Relaxed surfaces of BePd2Li2 (I4/mmm)

Miller indices refer to the conventional cell with roughly a = 2.9 Å, c = 16.3 Å. A slab's termination, or an adsorbate's site, needn't be the most stable one. Unless it was free, the lattice is the bulk crystal's, which may come from another functional.

A (001) slab (1 Be, 2 Li and 2 Pd atoms), relaxed in RPBE:
5
Lattice="2.8687 0 0 0 2.8687 0 0 0 20.5328" pbc="T T F"
Li 0 0 7.192
Pd 1.434 1.434 8.864
Be 0 0 10.266
Pd 1.434 1.434 11.669
Li 0 0 13.341

A (001) slab with H added as an adsorbate (4 Be, 1 H, 8 Li and 8 Pd atoms), relaxed in RPBE with the first 12 atoms held:
21
Lattice="5.7374 0 0 0 5.7374 0 0 0 20.5328" pbc="T T F"
Li 0 0 5.942
Li 2.869 0 5.942
Li 0 2.869 5.942
Li 2.869 2.869 5.942
Pd 1.434 1.434 7.614
Pd 4.303 1.434 7.614
Pd 1.434 4.303 7.614
Pd 4.303 4.303 7.614
Be 0 0 9.016
Be 2.869 0 9.016
Be 0 2.869 9.016
Be 2.869 2.869 9.016
Pd 1.434 1.434 10.388
Pd 4.303 1.434 10.435
Pd 4.303 4.303 10.388
Pd 1.434 4.303 10.479
Li 0.006 2.875 12.107
Li 2.862 2.875 12.107
Li 0.006 5.731 12.107
Li 2.862 5.731 12.107
H 1.434 4.303 12.274

A (001) slab with CO added as an adsorbate (4 Be, 1 C, 8 Li, 1 O and 8 Pd atoms), relaxed in RPBE with the first 12 atoms held:
22
Lattice="5.7374 0 0 0 5.7374 0 0 0 20.5328" pbc="T T F"
Li 0 0 5.942
Li 2.869 0 5.942
Li 0 2.869 5.942
Li 2.869 2.869 5.942
Pd 1.434 1.434 7.614
Pd 4.303 1.434 7.614
Pd 1.434 4.303 7.614
Pd 4.303 4.303 7.614
Be 0 0 9.016
Be 2.869 0 9.016
Be 0 2.869 9.016
Be 2.869 2.869 9.016
Pd 1.44 1.44 10.416
Pd 4.297 1.44 10.416
Pd 1.44 4.297 10.416
Pd 4.297 4.297 10.416
Li 0 0 12.088
Li 2.869 0 12.122
Li 0 2.869 12.122
Li 2.868 2.868 12.25
C 2.847 2.847 14.366
O 2.834 2.834 15.519

A (001) slab with CO added as an adsorbate (4 Be, 1 C, 8 Li, 1 O and 8 Pd atoms), relaxed in RPBE with the first 12 atoms held:
22
Lattice="5.7374 0 0 0 5.7374 0 0 0 20.5328" pbc="T T F"
Li 0 0 5.942
Li 2.869 0 5.942
Li 0 2.869 5.942
Li 2.869 2.869 5.942
Pd 1.434 1.434 7.614
Pd 4.303 1.434 7.614
Pd 1.434 4.303 7.614
Pd 4.303 4.303 7.614
Be 0 0 9.016
Be 2.869 0 9.016
Be 0 2.869 9.016
Be 2.869 2.869 9.016
Pd 4.301 1.434 10.355
Pd 1.417 4.303 10.414
Pd 4.295 4.303 10.427
Pd 1.395 1.434 10.555
Li 2.924 2.875 12.14
Li 2.924 5.731 12.14
Li 5.644 2.893 12.217
Li 5.644 5.713 12.217
C 1.49 1.434 12.672
O 0.513 1.434 13.457
